Relaxed structures: P4/nmm SnO(001) on I41/a AgTcO4(001)

2 cells of SnO(001) on 1 of AgTcO4(001), with [1-10] along [100]; the film is strained by −2.7% and −2.7% in the plane and +2.1% along its normal. The learned potential PET-MAD placed the film on the substrate, for up to three pairs of terminations. DFT then relaxed up to 6 Å on each side of the interface, with the rest of the substrate held and the rest of the film rigid, and the same atoms of each slab alone.

The interface (8 Ag, 52 O, 20 Sn and 8 Tc atoms), relaxed in r2SCAN+rVV10:
88
Lattice="5.2266 0 0 0 5.2266 0 0 0 60.48" pbc="T T F"
O 3.758 0.839 7.132
O 1.46 4.388 7.131
Tc 2.61 5.226 8.08
Ag 5.222 2.612 8.213
O 1.785 1.201 9.026
O 3.436 4.027 9.03
O 4.447 1.225 10.119
O 0.774 4.006 10.113
Ag 2.609 2.612 10.996
Tc 5.226 0.001 11.059
O 1.219 0.755 12.017
O 4.009 4.471 12.019
O 4 1.883 13.005
O 1.227 3.343 13.005
Ag 2.613 0 13.971
Tc 0 2.613 13.971
O 0.73 1.387 14.937
O 4.497 3.84 14.937
O 3.343 1.387 15.866
O 1.883 3.84 15.866
Ag 0 0 16.832
Tc 2.613 2.613 16.832
O 1.387 1.883 17.798
O 3.84 3.343 17.798
O 3.84 0.73 18.728
O 1.387 4.497 18.728
Tc 2.613 0 19.694
Ag 0 2.613 19.694
O 1.883 1.227 20.66
O 3.343 4 20.66
O 4.497 1.227 21.589
O 0.73 4 21.589
Tc 0 0 22.555
Ag 2.613 2.613 22.555
O 1.227 0.73 23.521
O 4 4.497 23.521
O 4.018 1.875 24.499
O 1.216 3.353 24.505
Ag 2.611 0 25.428
Tc 0.001 2.614 25.482
O 0.768 1.399 26.448
O 4.458 3.834 26.441
O 3.424 1.381 27.307
O 1.806 3.854 27.331
Tc 2.627 2.616 28.216
Ag 0.008 0.009 28.563
O 1.504 1.82 29.274
O 3.774 3.401 29.256
Sn 4.003 1.228 31.144
Sn 1.3 4.01 31.144
O 2.652 2.618 32.196
O 0.038 2.618 32.279
O 2.652 0.005 32.413
O 0.038 0.006 32.519
Sn 1.373 1.367 33.502
Sn 3.931 3.869 33.502
Sn 3.96 1.312 36.006
Sn 1.346 3.925 36.006
O 0.04 0.005 37.191
O 2.652 0.004 37.19
O 0.039 2.617 37.19
O 2.653 2.618 37.191
Sn 1.347 1.312 38.375
Sn 3.96 3.925 38.375
Sn 3.96 1.312 40.879
Sn 1.346 3.925 40.879
O 0.04 0.005 42.064
O 2.652 0.004 42.063
O 0.039 2.617 42.063
O 2.653 2.618 42.064
Sn 1.347 1.312 43.249
Sn 3.96 3.925 43.249
Sn 3.96 1.312 45.753
Sn 1.346 3.925 45.753
O 0.04 0.005 46.937
O 2.652 0.004 46.937
O 0.039 2.617 46.937
O 2.653 2.618 46.937
Sn 1.347 1.312 48.122
Sn 3.96 3.925 48.122
Sn 3.959 1.32 50.727
Sn 1.346 3.933 50.727
O 0.038 0.014 51.911
O 2.651 0.013 51.91
O 0.038 2.626 51.91
O 2.652 2.627 51.911
Sn 1.347 1.321 53.109
Sn 3.96 3.934 53.109

The strained slab of P4/nmm SnO(001) alone (20 O and 20 Sn atoms), relaxed in r2SCAN+rVV10:
40
Lattice="5.2266 0 0 0 5.2266 0 0 0 35.84" pbc="T T F"
Sn 3.967 1.31 6.916
Sn 1.353 3.923 6.916
O 0.046 0.003 8.105
O 2.66 0.003 8.105
O 0.047 2.616 8.105
O 2.66 2.616 8.105
Sn 1.353 1.309 9.291
Sn 3.967 3.922 9.291
Sn 3.967 1.302 11.862
Sn 1.354 3.915 11.862
O 0.047 2.608 13.046
O 2.66 2.609 13.047
O 0.047 5.222 13.047
O 2.66 5.221 13.046
Sn 1.355 1.302 14.231
Sn 3.968 3.916 14.231
Sn 3.967 1.302 16.736
Sn 1.354 3.915 16.736
O 0.047 2.608 17.919
O 2.66 2.609 17.92
O 0.047 5.222 17.92
O 2.66 5.221 17.919
Sn 1.355 1.302 19.105
Sn 3.968 3.916 19.105
Sn 3.967 1.302 21.609
Sn 1.354 3.915 21.609
O 0.047 2.608 22.793
O 2.66 2.609 22.794
O 0.047 5.222 22.794
O 2.66 5.221 22.793
Sn 1.355 1.302 23.978
Sn 3.968 3.916 23.978
Sn 3.967 1.311 26.584
Sn 1.354 3.924 26.584
O 0.046 0.004 27.768
O 2.659 0.004 27.766
O 0.046 2.617 27.766
O 2.659 2.618 27.768
Sn 1.354 1.311 28.965
Sn 3.968 3.924 28.965
